Relaxed structures from a DFT study of interstitial B at the coherent twin boundary on (10-11) in Ru (P63/mmc)

They can include metastable forms and reference structures, such as a clean host or a free molecule. Learned potentials proposed many of the starting structures, and made any amorphous part.

A guest at one site (BRu252), relaxed in r2SCAN:
253
Lattice="0 -9.7272 0 9.465 4.8636 0 0 0 37.0777" pbc="T T T"
Ru 0.001 -4.65 0.79
Ru 2.705 -4.65 0.79
Ru 5.409 -4.65 0.791
Ru 8.114 -4.649 0.793
Ru 1.353 0.214 0.793
Ru 4.057 0.214 0.791
Ru 6.761 0.214 0.79
Ru 0.001 -7.27 1.133
Ru 2.706 -7.269 1.133
Ru 1.353 -2.406 1.132
Ru 4.057 -2.405 1.132
Ru 6.761 -2.406 1.133
Ru 5.409 2.458 1.132
Ru 8.114 2.458 1.132
Ru 1.352 -5.775 2.839
Ru 4.058 -5.776 2.839
Ru 6.761 -5.776 2.836
Ru 0.001 -0.914 2.837
Ru 2.705 -0.912 2.836
Ru 5.409 -0.912 2.839
Ru 8.114 -0.912 2.839
Ru 1.353 -8.395 3.186
Ru 0.001 -3.537 3.183
Ru 2.705 -3.534 3.183
Ru 5.407 -3.533 3.183
Ru 8.113 -3.532 3.186
Ru 4.059 1.331 3.183
Ru 6.762 1.329 3.183
Ru 0.001 -6.908 4.903
Ru 2.711 -6.905 4.897
Ru 5.411 -6.913 4.902
Ru 1.354 -2.052 4.9
Ru 4.055 -2.05 4.902
Ru 6.755 -2.041 4.897
Ru 8.113 2.812 4.9
Ru 0.001 -9.533 5.222
Ru 1.355 -4.665 5.223
Ru 4.063 -4.665 5.224
Ru 6.76 -4.663 5.221
Ru 2.706 0.201 5.221
Ru 5.404 0.199 5.224
Ru 8.111 0.198 5.223
Ru 1.362 -8.037 6.924
Ru 0.001 -3.185 6.916
Ru 2.709 -3.19 6.924
Ru 5.41 -3.173 6.928
Ru 8.105 -3.173 6.924
Ru 4.056 1.691 6.928
Ru 6.757 1.673 6.924
Ru 0.001 -5.758 7.32
Ru 2.701 -5.758 7.323
Ru 5.406 -5.759 7.31
Ru 1.374 -0.906 7.289
Ru 4.061 -0.896 7.31
Ru 6.765 -0.895 7.323
Ru 8.092 3.958 7.289
Ru 0.001 -9.203 8.95
Ru 1.352 -6.935 9.208
Ru 4.059 -6.937 9.211
Ru 1.357 -4.319 9.208
Ru 4.058 -4.312 9.203
Ru 6.741 -4.314 9.164
Ru 0.001 -2.084 9.196
Ru 2.713 -2.073 9.209
Ru 5.407 -2.073 9.211
Ru 8.114 -2.071 9.208
Ru 2.725 0.549 9.164
Ru 8.11 0.545 9.208
Ru 5.408 0.551 9.203
Ru 6.754 2.79 9.209
B 0.001 -9.225 11.001
Ru 0.001 -5.717 11.096
Ru 2.716 -5.71 11.091
Ru 5.412 -5.736 11.096
Ru 1.43 -0.941 11.117
Ru 4.055 -0.872 11.096
Ru 6.751 -0.847 11.091
Ru 8.037 3.923 11.117
Ru 0.001 -3.164 11.493
Ru 2.718 -3.185 11.499
Ru 5.409 -3.153 11.504
Ru 4.057 1.711 11.504
Ru 6.749 1.678 11.499
Ru 1.445 -7.927 11.556
Ru 8.022 -3.063 11.556
Ru 0.001 -9.51 13.229
Ru 6.743 -4.651 13.219
Ru 1.356 -4.64 13.205
Ru 4.062 -4.648 13.205
Ru 2.723 0.212 13.219
Ru 5.404 0.216 13.205
Ru 8.111 0.224 13.205
Ru 0.001 -6.872 13.543
Ru 2.721 -6.886 13.543
Ru 5.408 -6.897 13.526
Ru 1.36 -2.033 13.531
Ru 4.058 -2.034 13.526
Ru 6.745 -2.023 13.543
Ru 8.106 2.831 13.531
Ru 1.35 -8.383 15.245
Ru 0.001 -3.516 15.245
Ru 2.707 -3.518 15.248
Ru 8.116 -3.519 15.245
Ru 6.76 1.346 15.248
Ru 5.405 -3.518 15.254
Ru 4.062 1.346 15.254
Ru 1.355 -5.758 15.599
Ru 4.06 -5.758 15.599
Ru 6.759 -5.762 15.598
Ru 0.001 -0.901 15.597
Ru 2.707 -0.898 15.598
Ru 5.406 -0.894 15.599
Ru 8.112 -0.894 15.599
Ru 0.001 -7.255 17.301
Ru 2.707 -7.254 17.304
Ru 1.352 -2.392 17.3
Ru 4.056 -2.391 17.303
Ru 6.759 -2.39 17.304
Ru 5.41 2.473 17.303
Ru 8.114 2.472 17.3
Ru 0.001 -4.638 17.642
Ru 2.706 -4.636 17.643
Ru 5.41 -4.635 17.645
Ru 8.113 -4.634 17.639
Ru 1.353 0.23 17.639
Ru 4.056 0.229 17.645
Ru 6.761 0.228 17.643
Ru 1.353 -6.127 19.353
Ru 4.058 -6.127 19.354
Ru 6.763 -6.127 19.354
Ru 0.001 -1.262 19.352
Ru 2.704 -1.264 19.354
Ru 5.409 -1.264 19.354
Ru 8.114 -1.264 19.353
Ru 0.001 -8.372 19.694
Ru 1.352 -3.509 19.694
Ru 4.057 -3.509 19.695
Ru 6.761 -3.508 19.694
Ru 2.705 1.355 19.694
Ru 5.41 1.355 19.695
Ru 8.114 1.355 19.694
Ru 0.001 -5.004 21.399
Ru 2.705 -5.004 21.4
Ru 5.41 -5.005 21.399
Ru 8.114 -5.004 21.399
Ru 1.353 -0.141 21.399
Ru 4.057 -0.141 21.399
Ru 6.761 -0.141 21.4
Ru 1.353 -7.246 21.746
Ru 4.057 -7.247 21.746
Ru 0.001 -2.383 21.745
Ru 2.705 -2.383 21.746
Ru 5.409 -2.383 21.746
Ru 8.114 -2.382 21.746
Ru 6.762 2.481 21.746
Ru 0.001 -8.734 23.464
Ru 1.353 -3.87 23.464
Ru 4.057 -3.87 23.464
Ru 6.762 -3.87 23.464
Ru 2.704 0.994 23.464
Ru 5.409 0.994 23.464
Ru 8.114 0.994 23.464
Ru 0.001 -6.117 23.784
Ru 2.705 -6.116 23.785
Ru 5.409 -6.116 23.785
Ru 1.353 -1.253 23.785
Ru 4.057 -1.253 23.785
Ru 6.761 -1.253 23.785
Ru 8.114 3.611 23.785
Ru 1.353 -7.608 25.482
Ru 4.057 -7.608 25.482
Ru 0.001 -2.744 25.481
Ru 2.705 -2.744 25.482
Ru 5.409 -2.744 25.482
Ru 8.113 -2.744 25.482
Ru 6.762 2.119 25.482
Ru 1.353 -5.03 25.872
Ru 4.057 -5.03 25.871
Ru 6.761 -5.03 25.871
Ru 0.001 -0.167 25.871
Ru 2.705 -0.167 25.871
Ru 5.409 -0.167 25.871
Ru 8.114 -0.167 25.872
Ru 1.353 -8.701 27.756
Ru 0.001 -6.462 27.756
Ru 2.705 -6.461 27.755
Ru 5.409 -6.461 27.755
Ru 0.001 -3.838 27.756
Ru 2.705 -3.838 27.756
Ru 5.409 -3.838 27.756
Ru 8.114 -3.838 27.756
Ru 1.353 -1.598 27.755
Ru 4.057 -1.598 27.755
Ru 6.762 -1.598 27.755
Ru 4.057 1.026 27.756
Ru 6.761 1.026 27.756
Ru 8.114 3.266 27.755
Ru 1.353 -5.033 29.64
Ru 4.057 -5.033 29.64
Ru 6.762 -5.033 29.64
Ru 0.001 -0.17 29.64
Ru 2.705 -0.17 29.64
Ru 5.409 -0.17 29.64
Ru 8.114 -0.17 29.64
Ru 1.353 -7.611 30.03
Ru 4.057 -7.611 30.03
Ru 0.001 -2.748 30.031
Ru 2.705 -2.748 30.03
Ru 5.409 -2.748 30.03
Ru 8.114 -2.748 30.03
Ru 6.762 2.116 30.03
Ru 0.001 -6.122 31.727
Ru 2.705 -6.123 31.727
Ru 5.409 -6.123 31.727
Ru 1.353 -1.259 31.727
Ru 4.057 -1.259 31.727
Ru 6.762 -1.259 31.727
Ru 8.114 3.605 31.727
Ru 0.001 -8.74 32.048
Ru 1.353 -3.876 32.047
Ru 4.057 -3.877 32.047
Ru 6.761 -3.877 32.047
Ru 2.705 0.987 32.047
Ru 5.409 0.987 32.047
Ru 8.114 0.987 32.047
Ru 1.353 -7.256 33.766
Ru 4.057 -7.255 33.766
Ru 0.001 -2.392 33.766
Ru 2.705 -2.392 33.766
Ru 5.409 -2.392 33.766
Ru 8.113 -2.392 33.766
Ru 6.762 2.472 33.766
Ru 0.001 -5.014 34.113
Ru 2.705 -5.014 34.112
Ru 5.409 -5.013 34.112
Ru 8.114 -5.013 34.112
Ru 6.762 -0.15 34.112
Ru 1.353 -0.15 34.112
Ru 4.057 -0.15 34.112
Ru 0.001 -8.383 35.817
Ru 1.353 -3.52 35.818
Ru 4.057 -3.52 35.817
Ru 6.762 -3.519 35.817
Ru 2.705 1.344 35.817
Ru 5.41 1.343 35.817
Ru 8.114 1.344 35.818
Ru 1.353 -6.139 36.158
Ru 4.057 -6.139 36.158
Ru 6.761 -6.139 36.158
Ru 0.001 -1.275 36.159
Ru 2.705 -1.275 36.158
Ru 5.409 -1.276 36.158
Ru 8.114 -1.276 36.158

A guest at one site (BRu252), relaxed in r2SCAN:
253
Lattice="0 -9.7272 0 9.465 4.8636 0 0 0 37.0777" pbc="T T T"
Ru 0 -4.645 0.79
Ru 2.705 -4.646 0.792
Ru 5.41 -4.645 0.79
Ru 8.113 -4.647 0.791
Ru 1.354 0.216 0.79
Ru 4.056 0.216 0.79
Ru 6.762 0.217 0.791
Ru 0 -7.265 1.131
Ru 2.705 -7.266 1.131
Ru 1.353 -2.402 1.133
Ru 4.057 -2.402 1.133
Ru 6.761 -2.402 1.132
Ru 5.41 2.462 1.131
Ru 8.114 2.462 1.132
Ru 1.351 -5.769 2.835
Ru 4.059 -5.769 2.835
Ru 6.763 -5.77 2.839
Ru 0 -0.91 2.836
Ru 2.705 -0.911 2.839
Ru 5.41 -0.91 2.836
Ru 8.112 -0.907 2.839
Ru 1.349 -8.394 3.18
Ru 2.705 -3.531 3.185
Ru 5.413 -3.526 3.18
Ru 8.115 -3.529 3.183
Ru 4.061 1.333 3.18
Ru 6.76 1.334 3.183
Ru 9.462 1.338 3.18
Ru 2.705 -6.925 4.874
Ru 5.414 -6.91 4.9
Ru 1.348 -2.042 4.91
Ru 4.062 -2.042 4.91
Ru 6.767 -2.038 4.902
Ru 9.462 -2.047 4.9
Ru 8.108 2.826 4.902
Ru 1.355 -4.66 5.223
Ru 4.055 -4.66 5.223
Ru 6.753 -4.654 5.225
Ru 9.459 -4.662 5.221
Ru 2.705 0.199 5.222
Ru 5.416 0.201 5.221
Ru 8.122 0.209 5.225
Ru 1.341 -8.048 6.91
Ru 0.003 -3.173 6.947
Ru 5.407 -3.173 6.947
Ru 8.113 -3.168 6.927
Ru 2.705 -3.146 6.914
Ru 4.07 1.68 6.91
Ru 6.762 1.695 6.927
Ru 2.705 -5.781 7.198
Ru 5.434 -5.751 7.305
Ru 1.351 -0.884 7.323
Ru 4.059 -0.884 7.323
Ru 6.762 -0.884 7.313
Ru 9.441 -0.888 7.305
Ru 8.113 3.98 7.313
Ru 1.29 -6.994 9.217
Ru 4.12 -6.994 9.217
B 2.705 -5.532 9.217
Ru 6.775 -4.305 9.217
Ru 9.46 -4.337 9.217
Ru 1.211 -4.223 9.217
Ru 4.199 -4.223 9.217
Ru 2.705 -2.064 9.217
Ru 8.119 -2.068 9.217
Ru 5.441 -2.02 9.217
Ru 2.705 0.534 9.217
Ru 5.415 0.526 9.217
Ru 8.1 0.558 9.217
Ru 6.756 2.796 9.217
Ru 9.434 2.844 9.217
Ru 5.434 -5.751 11.129
Ru 1.351 -0.884 11.11
Ru 4.059 -0.884 11.11
Ru 6.762 -0.884 11.12
Ru 9.441 -0.888 11.129
Ru 8.113 3.98 11.12
Ru 2.705 -5.781 11.236
Ru 1.341 -8.048 11.524
Ru 0.003 -3.173 11.487
Ru 5.407 -3.173 11.487
Ru 8.113 -3.168 11.506
Ru 2.705 -3.146 11.519
Ru 4.07 1.68 11.524
Ru 6.762 1.695 11.506
Ru 1.355 -4.66 13.21
Ru 4.055 -4.66 13.21
Ru 6.753 -4.654 13.208
Ru 9.459 -4.662 13.213
Ru 2.705 0.199 13.211
Ru 5.416 0.201 13.213
Ru 8.122 0.209 13.208
Ru 5.414 -6.91 13.534
Ru 1.348 -2.042 13.523
Ru 4.062 -2.042 13.523
Ru 6.767 -2.038 13.532
Ru 9.462 -2.047 13.534
Ru 8.108 2.826 13.532
Ru 2.705 -6.925 13.56
Ru 2.705 -3.531 15.249
Ru 8.115 -3.529 15.25
Ru 6.76 1.334 15.25
Ru 1.349 -8.394 15.253
Ru 5.413 -3.526 15.254
Ru 4.061 1.333 15.253
Ru 9.462 1.338 15.254
Ru 1.351 -5.769 15.598
Ru 4.059 -5.769 15.598
Ru 6.763 -5.77 15.594
Ru 0 -0.91 15.597
Ru 2.705 -0.911 15.594
Ru 5.41 -0.91 15.597
Ru 8.112 -0.907 15.594
Ru 0 -7.265 17.303
Ru 2.705 -7.266 17.302
Ru 1.353 -2.402 17.301
Ru 4.057 -2.402 17.301
Ru 6.761 -2.402 17.301
Ru 5.41 2.462 17.303
Ru 8.114 2.462 17.301
Ru 0 -4.645 17.644
Ru 2.705 -4.646 17.642
Ru 5.41 -4.645 17.644
Ru 8.113 -4.647 17.643
Ru 1.354 0.216 17.643
Ru 4.056 0.216 17.643
Ru 6.762 0.217 17.643
Ru 1.353 -6.136 19.353
Ru 4.057 -6.136 19.353
Ru 6.761 -6.136 19.354
Ru 0 -1.274 19.354
Ru 2.705 -1.273 19.355
Ru 5.41 -1.274 19.354
Ru 8.114 -1.273 19.354
Ru 0.001 -8.381 19.694
Ru 1.353 -3.517 19.694
Ru 4.057 -3.517 19.694
Ru 6.762 -3.517 19.694
Ru 2.705 1.346 19.694
Ru 5.409 1.346 19.694
Ru 8.113 1.346 19.694
Ru 0.001 -5.012 21.399
Ru 2.705 -5.012 21.4
Ru 5.409 -5.012 21.399
Ru 8.114 -5.012 21.399
Ru 1.353 -0.149 21.399
Ru 4.057 -0.149 21.399
Ru 6.762 -0.149 21.399
Ru 1.353 -7.254 21.745
Ru 4.057 -7.254 21.745
Ru 0.001 -2.39 21.746
Ru 2.705 -2.391 21.746
Ru 5.41 -2.39 21.746
Ru 8.114 -2.391 21.746
Ru 6.761 2.473 21.746
Ru 0.001 -8.74 23.464
Ru 1.353 -3.877 23.464
Ru 4.057 -3.877 23.464
Ru 6.762 -3.876 23.464
Ru 2.705 0.987 23.464
Ru 5.409 0.987 23.464
Ru 8.113 0.987 23.464
Ru 0.001 -6.123 23.784
Ru 2.705 -6.123 23.784
Ru 5.409 -6.123 23.784
Ru 1.353 -1.259 23.784
Ru 4.057 -1.259 23.784
Ru 6.761 -1.259 23.784
Ru 8.114 3.605 23.784
Ru 1.353 -7.613 25.481
Ru 4.057 -7.613 25.481
Ru 0.001 -2.749 25.482
Ru 2.705 -2.749 25.482
Ru 5.409 -2.749 25.482
Ru 8.114 -2.749 25.481
Ru 6.761 2.115 25.481
Ru 1.353 -5.035 25.871
Ru 4.057 -5.035 25.871
Ru 6.761 -5.035 25.871
Ru 0.001 -0.171 25.871
Ru 2.705 -0.171 25.871
Ru 5.409 -0.171 25.871
Ru 8.114 -0.171 25.871
Ru 1.353 -8.704 27.756
Ru 0.001 -6.464 27.756
Ru 2.705 -6.464 27.756
Ru 5.409 -6.464 27.756
Ru 0.001 -3.841 27.756
Ru 2.705 -3.841 27.756
Ru 5.409 -3.841 27.756
Ru 8.114 -3.841 27.756
Ru 1.353 -1.601 27.756
Ru 4.057 -1.601 27.756
Ru 6.761 -1.601 27.756
Ru 4.057 1.023 27.756
Ru 6.761 1.023 27.756
Ru 8.114 3.263 27.756
Ru 1.353 -5.035 29.64
Ru 4.057 -5.035 29.64
Ru 6.761 -5.035 29.64
Ru 0.001 -0.171 29.64
Ru 2.705 -0.171 29.64
Ru 5.409 -0.171 29.64
Ru 8.114 -0.171 29.64
Ru 1.353 -7.613 30.03
Ru 4.057 -7.613 30.03
Ru 0.001 -2.749 30.03
Ru 2.705 -2.749 30.03
Ru 5.409 -2.749 30.03
Ru 8.114 -2.749 30.03
Ru 6.761 2.115 30.03
Ru 0.001 -6.123 31.727
Ru 2.705 -6.123 31.727
Ru 5.409 -6.123 31.727
Ru 1.353 -1.259 31.727
Ru 4.057 -1.259 31.727
Ru 6.761 -1.259 31.727
Ru 8.114 3.605 31.727
Ru 0.001 -8.74 32.047
Ru 1.353 -3.877 32.047
Ru 4.057 -3.877 32.047
Ru 6.762 -3.876 32.047
Ru 2.705 0.987 32.047
Ru 5.409 0.987 32.047
Ru 8.113 0.987 32.047
Ru 1.353 -7.254 33.766
Ru 4.057 -7.254 33.766
Ru 0.001 -2.39 33.765
Ru 2.705 -2.391 33.765
Ru 5.41 -2.39 33.765
Ru 8.114 -2.391 33.766
Ru 6.761 2.473 33.766
Ru 0.001 -5.012 34.112
Ru 2.705 -5.012 34.111
Ru 5.409 -5.012 34.112
Ru 8.114 -5.012 34.112
Ru 1.353 -0.149 34.112
Ru 4.057 -0.149 34.112
Ru 6.762 -0.149 34.112
Ru 0.001 -8.381 35.817
Ru 1.353 -3.517 35.817
Ru 4.057 -3.517 35.817
Ru 6.762 -3.517 35.817
Ru 2.705 1.346 35.817
Ru 5.409 1.346 35.817
Ru 8.113 1.346 35.817
Ru 1.353 -6.136 36.158
Ru 4.057 -6.136 36.158
Ru 6.761 -6.136 36.157
Ru 0 -1.274 36.157
Ru 2.705 -1.273 36.156
Ru 5.41 -1.274 36.157
Ru 8.114 -1.273 36.157

A guest at one site (BRu252), relaxed in r2SCAN:
253
Lattice="0 -9.7272 0 9.465 4.8636 0 0 0 37.0777" pbc="T T T"
Ru 8.112 -4.651 0.784
Ru 2.709 -4.649 0.789
Ru 5.411 -4.646 0.785
Ru 1.353 0.214 0.788
Ru 4.058 0.213 0.784
Ru 6.759 0.218 0.785
Ru 9.461 0.215 0.789
Ru 2.707 -7.271 1.127
Ru 1.353 -2.405 1.131
Ru 4.061 -2.404 1.125
Ru 6.762 -2.402 1.129
Ru 9.464 -2.407 1.127
Ru 5.409 2.462 1.129
Ru 8.11 2.46 1.125
Ru 1.353 -5.775 2.811
Ru 4.059 -5.779 2.845
Ru 6.759 -5.777 2.839
Ru 2.71 -0.907 2.839
Ru 5.411 -0.913 2.839
Ru 8.111 -0.916 2.845
Ru 9.461 3.956 2.839
Ru 1.353 -8.402 3.171
Ru 8.093 -3.557 3.163
Ru 0.003 -3.528 3.184
Ru 2.703 -3.528 3.184
Ru 5.405 -3.532 3.187
Ru 4.077 1.306 3.163
Ru 6.765 1.332 3.187
Ru 2.794 -6.932 4.844
Ru 9.377 -2.068 4.844
Ru 5.409 -6.908 4.916
Ru 1.353 -2.013 4.914
Ru 4.055 -2.037 4.915
Ru 6.762 -2.045 4.916
Ru 8.116 2.827 4.915
Ru 6.759 -4.667 5.236
Ru 9.454 -4.669 5.235
Ru 1.353 -4.577 5.163
Ru 4.079 -4.643 5.23
Ru 2.717 0.194 5.235
Ru 5.411 0.197 5.236
Ru 8.091 0.221 5.23
B 1.353 -6.354 6.164
Ru 5.409 -3.16 6.944
Ru 2.72 -3.149 6.942
Ru 6.762 1.703 6.944
Ru 9.451 1.714 6.942
Ru 8.086 -3.18 6.951
Ru 4.085 1.684 6.951
Ru 1.353 -8.175 7.055
Ru 5.413 -5.747 7.334
Ru 1.353 -0.952 7.33
Ru 4.057 -0.885 7.335
Ru 6.757 -0.883 7.334
Ru 8.114 3.979 7.335
Ru 2.794 -5.688 7.418
Ru 9.377 -0.825 7.418
Ru 0.01 -9.169 9.239
Ru 4.069 -6.934 9.233
Ru 6.765 -4.311 9.234
Ru 2.71 -2.073 9.235
Ru 5.412 -2.068 9.23
Ru 8.101 -2.071 9.233
Ru 2.696 0.559 9.239
Ru 5.406 0.553 9.234
Ru 6.758 2.795 9.23
Ru 9.461 2.79 9.235
Ru 1.353 -6.922 9.253
Ru 1.353 -4.301 9.267
Ru 4.079 -4.292 9.28
Ru 8.092 0.572 9.28
Ru 0.002 -5.745 11.132
Ru 2.703 -5.745 11.132
Ru 5.414 -5.742 11.125
Ru 1.353 -0.88 11.121
Ru 4.06 -0.886 11.124
Ru 6.756 -0.878 11.125
Ru 8.11 3.978 11.124
Ru 1.353 -8.025 11.516
Ru 2.707 -3.165 11.513
Ru 5.412 -3.166 11.513
Ru 8.114 -3.169 11.511
Ru 4.056 1.695 11.511
Ru 6.759 1.698 11.513
Ru 9.464 1.698 11.513
Ru 0 -9.522 13.211
Ru 1.353 -4.654 13.209
Ru 4.058 -4.654 13.213
Ru 6.762 -4.655 13.211
Ru 2.706 0.205 13.211
Ru 5.409 0.209 13.211
Ru 8.113 0.209 13.213
Ru 0 -6.904 13.531
Ru 2.705 -6.904 13.531
Ru 5.407 -6.901 13.532
Ru 1.353 -2.035 13.532
Ru 4.059 -2.037 13.532
Ru 6.763 -2.037 13.532
Ru 8.111 2.826 13.532
Ru 1.353 -8.389 15.25
Ru 0 -3.524 15.249
Ru 2.705 -3.524 15.249
Ru 5.411 -3.524 15.25
Ru 6.76 1.339 15.25
Ru 8.114 -3.525 15.251
Ru 4.056 1.339 15.251
Ru 1.353 -5.768 15.596
Ru 4.057 -5.767 15.597
Ru 6.761 -5.767 15.596
Ru 0 -0.903 15.596
Ru 2.706 -0.903 15.596
Ru 5.409 -0.904 15.596
Ru 8.113 -0.903 15.597
Ru 0.001 -7.262 17.301
Ru 2.705 -7.262 17.301
Ru 1.353 -2.398 17.3
Ru 4.057 -2.399 17.301
Ru 6.761 -2.398 17.301
Ru 5.409 2.465 17.301
Ru 8.114 2.465 17.301
Ru 0.001 -4.643 17.641
Ru 2.705 -4.643 17.641
Ru 5.409 -4.643 17.642
Ru 8.114 -4.643 17.642
Ru 1.353 0.221 17.642
Ru 4.057 0.221 17.642
Ru 6.761 0.221 17.642
Ru 1.353 -6.134 19.352
Ru 4.057 -6.134 19.352
Ru 6.761 -6.134 19.352
Ru 0 -1.271 19.353
Ru 2.705 -1.271 19.353
Ru 5.409 -1.27 19.352
Ru 8.114 -1.27 19.352
Ru 0.001 -8.378 19.693
Ru 1.353 -3.515 19.694
Ru 4.057 -3.515 19.694
Ru 6.761 -3.515 19.693
Ru 2.705 1.349 19.693
Ru 5.409 1.349 19.693
Ru 8.113 1.349 19.694
Ru 0.001 -5.01 21.398
Ru 2.705 -5.01 21.398
Ru 5.409 -5.01 21.398
Ru 8.114 -5.01 21.398
Ru 1.353 -0.147 21.398
Ru 4.057 -0.147 21.398
Ru 6.761 -0.147 21.398
Ru 1.353 -7.252 21.744
Ru 4.057 -7.252 21.744
Ru 0.001 -2.389 21.744
Ru 2.705 -2.389 21.744
Ru 5.409 -2.389 21.744
Ru 8.114 -2.389 21.744
Ru 6.761 2.475 21.744
Ru 0.001 -8.739 23.462
Ru 1.353 -3.875 23.462
Ru 4.057 -3.875 23.462
Ru 6.761 -3.875 23.462
Ru 2.705 0.988 23.462
Ru 5.409 0.988 23.462
Ru 8.113 0.988 23.462
Ru 0.001 -6.122 23.783
Ru 2.705 -6.122 23.783
Ru 5.409 -6.122 23.783
Ru 1.353 -1.258 23.783
Ru 4.057 -1.258 23.783
Ru 6.761 -1.258 23.783
Ru 8.114 3.606 23.783
Ru 1.353 -7.612 25.48
Ru 4.057 -7.612 25.479
Ru 0.001 -2.749 25.48
Ru 2.705 -2.749 25.48
Ru 5.409 -2.748 25.48
Ru 8.113 -2.749 25.479
Ru 6.761 2.115 25.48
Ru 1.353 -5.034 25.87
Ru 4.057 -5.034 25.869
Ru 6.761 -5.034 25.87
Ru 0.001 -0.171 25.869
Ru 2.705 -0.171 25.869
Ru 5.409 -0.171 25.87
Ru 8.114 -0.171 25.869
Ru 1.353 -8.705 27.754
Ru 0.001 -6.465 27.754
Ru 2.705 -6.465 27.754
Ru 5.409 -6.465 27.753
Ru 0.001 -3.841 27.754
Ru 2.705 -3.841 27.754
Ru 5.409 -3.841 27.754
Ru 8.113 -3.841 27.754
Ru 1.353 -1.601 27.752
Ru 4.057 -1.601 27.754
Ru 6.761 -1.601 27.753
Ru 4.057 1.023 27.754
Ru 6.761 1.023 27.754
Ru 8.114 3.262 27.754
Ru 1.353 -5.036 29.638
Ru 4.057 -5.036 29.637
Ru 6.761 -5.036 29.638
Ru 0.001 -0.172 29.637
Ru 2.705 -0.172 29.637
Ru 5.409 -0.172 29.638
Ru 8.113 -0.172 29.637
Ru 1.353 -7.614 30.027
Ru 4.057 -7.613 30.028
Ru 0.001 -2.75 30.028
Ru 2.705 -2.75 30.028
Ru 5.409 -2.75 30.027
Ru 8.114 -2.75 30.028
Ru 6.761 2.114 30.027
Ru 0.001 -6.124 31.724
Ru 2.704 -6.124 31.724
Ru 5.409 -6.124 31.724
Ru 1.353 -1.26 31.724
Ru 4.057 -1.26 31.724
Ru 6.762 -1.26 31.724
Ru 8.113 3.603 31.724
Ru 0 -8.742 32.045
Ru 1.353 -3.877 32.044
Ru 4.057 -3.878 32.044
Ru 6.762 -3.878 32.045
Ru 2.705 0.986 32.045
Ru 5.409 0.986 32.045
Ru 8.114 0.986 32.044
Ru 1.353 -7.256 33.763
Ru 4.057 -7.256 33.763
Ru 0.001 -2.392 33.763
Ru 2.705 -2.392 33.763
Ru 5.41 -2.393 33.762
Ru 8.114 -2.393 33.763
Ru 6.761 2.471 33.762
Ru 0 -5.013 34.11
Ru 2.705 -5.013 34.11
Ru 5.409 -5.014 34.109
Ru 8.114 -5.015 34.108
Ru 1.353 -0.151 34.109
Ru 4.057 -0.151 34.108
Ru 6.761 -0.15 34.109
Ru 0.001 -8.383 35.814
Ru 1.353 -3.522 35.816
Ru 4.058 -3.52 35.813
Ru 6.761 -3.52 35.813
Ru 2.705 1.344 35.814
Ru 5.409 1.344 35.813
Ru 8.113 1.343 35.813
Ru 1.353 -6.138 36.157
Ru 4.058 -6.138 36.155
Ru 6.762 -6.139 36.154
Ru 0.001 -1.277 36.155
Ru 2.704 -1.277 36.155
Ru 5.408 -1.275 36.154
Ru 8.113 -1.274 36.155
